Relaxed surfaces of LiHf6N8 (Fm-3m)

Miller indices refer to the conventional cell with roughly a = 8.9 Å. A slab's termination, or an adsorbate's site, needn't be the most stable one. Unless it was free, the lattice is the bulk crystal's, which may come from another functional.

A (100) slab (18 Hf, 3 Li and 24 N atoms), relaxed in r2SCAN with the first 15 atoms held:
45
Lattice="6.283 0 0 0 6.283 0 0 0 26.1454" pbc="T T F"
N 3.141 3.141 11.943
N 0 0 12.02
N 3.141 0 11.981
Hf 1.571 1.571 11.981
Hf 4.712 1.571 11.981
N 0 3.141 11.981
Hf 1.571 4.712 11.981
Hf 4.712 4.712 11.981
Li 0 0 14.203
Hf 3.141 0 14.203
N 1.543 1.543 14.203
N 4.74 1.543 14.203
Hf 0 3.141 14.203
N 1.543 4.74 14.203
N 4.74 4.74 14.203
N 0 0 7.248
N 3.141 3.141 7.283
N 3.141 0 7.535
N 0 3.141 7.535
Hf 1.565 1.565 7.639
Hf 4.718 1.565 7.639
Hf 1.565 4.718 7.639
Hf 4.718 4.718 7.639
N 1.602 1.602 9.665
N 4.68 1.602 9.665
N 1.602 4.68 9.665
N 4.68 4.68 9.665
Hf 3.141 0 9.766
Hf 0 3.141 9.766
Li 3.141 3.141 9.817
N 0 0 16.363
N 3.141 3.141 16.415
N 3.141 0 16.49
Hf 1.571 1.571 16.457
Hf 4.712 1.571 16.457
N 0 3.141 16.49
Hf 1.571 4.712 16.457
Hf 4.712 4.712 16.457
N 1.611 1.611 18.566
N 4.672 1.611 18.566
Li 3.141 3.141 18.557
N 1.611 4.672 18.566
N 4.672 4.672 18.566
Hf 3.141 0 18.711
Hf 0 3.141 18.711
